Relaxed structures: monolayer SnSe on Ir(111)

The learned potential PET-MAD placed the sheet on the contact. DFT then relaxed the sheet and the contact's outer planes.

The sheet on a slab of the contact (Ir24Se4Sn4), relaxed in r2SCAN+rVV10:
32
Lattice="0 4.5003 0 -8.3263 0 0 0 0 26.0607" pbc="T T F"
Ir -5.551 0 6.995
Ir -2.775 0 6.995
Ir 0 0 6.995
Ir -6.939 2.25 6.995
Ir -4.163 2.25 6.995
Ir -1.388 2.25 6.995
Ir -5.551 1.5 9.181
Ir -2.775 1.5 9.181
Ir 0 1.5 9.181
Ir -6.939 3.75 9.181
Ir -4.163 3.75 9.181
Ir -1.388 3.75 9.181
Ir -6.939 0.75 11.38
Ir -4.163 0.75 11.38
Ir -1.388 0.75 11.38
Ir -5.551 3 11.38
Ir -2.775 3 11.38
Ir 0 3 11.38
Ir -8.302 0.044 13.568
Ir -5.551 0.034 13.596
Ir -2.8 0.044 13.568
Ir -6.963 2.28 13.615
Ir -4.138 2.28 13.615
Ir -1.388 2.275 13.557
Sn -1.388 3.931 15.808
Sn -5.551 4.331 16.237
Se -7.417 2.305 16.372
Se -3.685 2.304 16.372
Se -1.388 0.087 18.49
Se -5.551 0.053 19.022
Sn -7.644 1.872 19.091
Sn -3.458 1.872 19.09

The sheet on a slab of the contact (Ir30Se4Sn4), relaxed in r2SCAN+rVV10:
38
Lattice="0 4.5003 0 -8.3263 0 0 0 0 28.294" pbc="T T F"
Ir -6.939 0.75 7.004
Ir -4.163 0.75 7.004
Ir -1.388 0.75 7.004
Ir -5.551 3 7.004
Ir -2.775 3 7.004
Ir 0 3 7.004
Ir -5.551 0 9.187
Ir -2.775 0 9.187
Ir 0 0 9.187
Ir -6.939 2.25 9.187
Ir -4.163 2.25 9.187
Ir -1.388 2.25 9.187
Ir -5.551 1.5 11.401
Ir -2.775 1.5 11.401
Ir 0 1.5 11.401
Ir -6.939 3.75 11.401
Ir -4.163 3.75 11.401
Ir -1.388 3.75 11.401
Ir -6.939 0.75 13.62
Ir -4.163 0.75 13.62
Ir -1.388 0.75 13.62
Ir -5.551 3 13.62
Ir -2.775 3 13.62
Ir 0 3 13.62
Ir 0 0.039 15.83
Ir -5.58 0.051 15.799
Ir -2.745 0.05 15.799
Ir -4.163 2.282 15.786
Ir -6.91 2.284 15.861
Ir -1.414 2.284 15.859
Sn -4.164 3.956 18.019
Sn -0.002 4.336 18.465
Se -6.471 2.313 18.574
Se -1.857 2.312 18.577
Se -4.165 0.087 20.724
Se -0.001 0.047 21.241
Sn -6.234 1.866 21.299
Sn -2.095 1.867 21.301
